Relaxed structures: Fm-3m Ac(100) on Fm-3m LiCl(100)

4 cells of Ac(100) on 5 of LiCl(100), with [01-1] along [01-3]; the film is strained by +0.4% and +0.4% in the plane and −0.8% along its normal. The learned potential PET-MAD placed the film on the substrate, for up to three pairs of terminations. DFT then relaxed up to 6 Å on each side of the interface, with the rest of the substrate held and the rest of the film rigid, and the same atoms of each slab alone.

The interface (Ac20Cl40Li40), relaxed in r2SCAN+rVV10:
100
Lattice="3.5939 7.1879 0 -7.1879 3.5939 0 0 0 44.8" pbc="T T F"
Cl -3.591 3.591 6.658
Cl 0.003 3.591 6.658
Cl -3.591 7.185 6.658
Cl 0.003 7.185 6.658
Cl -3.591 10.779 6.658
Li -1.794 1.8 6.834
Li -5.388 5.394 6.834
Li -1.794 5.394 6.834
Li 1.8 5.394 6.834
Li -1.794 8.988 6.834
Li -7.179 3.6 9.199
Li -3.585 3.6 9.199
Li 0.009 3.6 9.199
Li -3.585 7.194 9.199
Li 0.009 7.194 9.199
Cl -1.797 1.794 9.265
Cl -5.391 5.388 9.265
Cl -1.797 5.388 9.265
Cl 1.797 5.388 9.265
Cl -1.797 8.982 9.265
Cl 0 0 11.783
Li -1.797 1.797 11.783
Cl -3.594 3.594 11.783
Cl 0 3.594 11.783
Li -5.391 5.391 11.783
Li -1.797 5.391 11.783
Li 1.797 5.391 11.783
Cl -3.594 7.188 11.783
Cl 0 7.188 11.783
Li -1.797 8.985 11.783
Li 0 0 14.325
Cl -1.797 1.797 14.325
Li -3.594 3.594 14.325
Li 0 3.594 14.325
Cl -5.391 5.391 14.325
Cl -1.797 5.391 14.325
Cl 1.797 5.391 14.325
Li -3.594 7.188 14.325
Li 0 7.188 14.325
Cl -1.797 8.985 14.325
Cl 0 0 16.866
Li -1.797 1.797 16.866
Cl -3.594 3.594 16.866
Cl 0 3.594 16.866
Li -5.391 5.391 16.866
Li -1.797 5.391 16.866
Li 1.797 5.391 16.866
Cl -3.594 7.188 16.866
Cl 0 7.188 16.866
Li -1.797 8.985 16.866
Li 0 0 19.407
Cl -1.797 1.797 19.407
Li -3.594 3.594 19.407
Li 0 3.594 19.407
Cl -5.391 5.391 19.407
Cl -1.797 5.391 19.407
Cl 1.797 5.391 19.407
Li -3.594 7.188 19.407
Li 0 7.188 19.407
Cl -1.797 8.985 19.407
Cl 0.001 0.024 21.932
Li -1.838 1.814 21.935
Cl -0.001 3.57 21.932
Li -5.35 5.377 21.932
Li -1.811 5.353 21.934
Cl -3.569 7.187 21.931
Cl -0.023 7.189 21.932
Li -1.781 9.027 21.932
Cl -3.594 3.595 21.961
Li 1.797 5.391 21.956
Li -0.075 0.041 24.364
Li 0.07 3.547 24.367
Cl 1.798 5.39 24.433
Li -0.049 7.123 24.367
Li -3.546 7.257 24.366
Cl -1.843 1.751 24.551
Cl -1.75 5.347 24.551
Cl -5.343 5.437 24.553
Cl -1.842 9.032 24.551
Li -3.597 3.597 24.838
Ac -1.018 4.66 27.789
Ac -4.649 6.174 27.79
Ac 1.06 8.22 27.788
Ac -2.57 9.733 27.79
Ac 1.802 5.403 30.409
Ac 0.002 1.811 30.473
Ac -3.591 3.6 30.472
Ac -1.792 7.194 30.471
Ac -0.892 4.499 33.226
Ac -4.486 6.296 33.226
Ac 0.905 8.093 33.226
Ac -2.689 9.89 33.226
Ac -0.002 1.807 35.906
Ac -3.596 3.604 35.906
Ac 1.794 5.401 35.906
Ac -1.799 7.198 35.906
Ac -0.91 4.507 38.508
Ac -4.504 6.304 38.508
Ac 0.887 8.101 38.508
Ac -2.707 9.898 38.508

The strained slab of Fm-3m Ac(100) alone (Ac20), relaxed in r2SCAN+rVV10:
20
Lattice="3.5939 7.1879 0 -7.1879 3.5939 0 0 0 24" pbc="T T F"
Ac -0.887 4.504 6.659
Ac -4.48 6.305 6.659
Ac 0.906 8.099 6.659
Ac -2.686 9.9 6.659
Ac 0.014 1.807 9.293
Ac -3.579 3.609 9.294
Ac 1.806 5.403 9.295
Ac -1.787 7.204 9.293
Ac -0.883 4.504 11.985
Ac -4.477 6.301 11.985
Ac 0.914 8.098 11.985
Ac -2.68 9.895 11.985
Ac 0.007 1.812 14.664
Ac -3.587 3.609 14.664
Ac 1.804 5.406 14.664
Ac -1.79 7.203 14.664
Ac -0.901 4.512 17.267
Ac -4.495 6.309 17.267
Ac 0.896 8.106 17.267
Ac -2.698 9.903 17.267
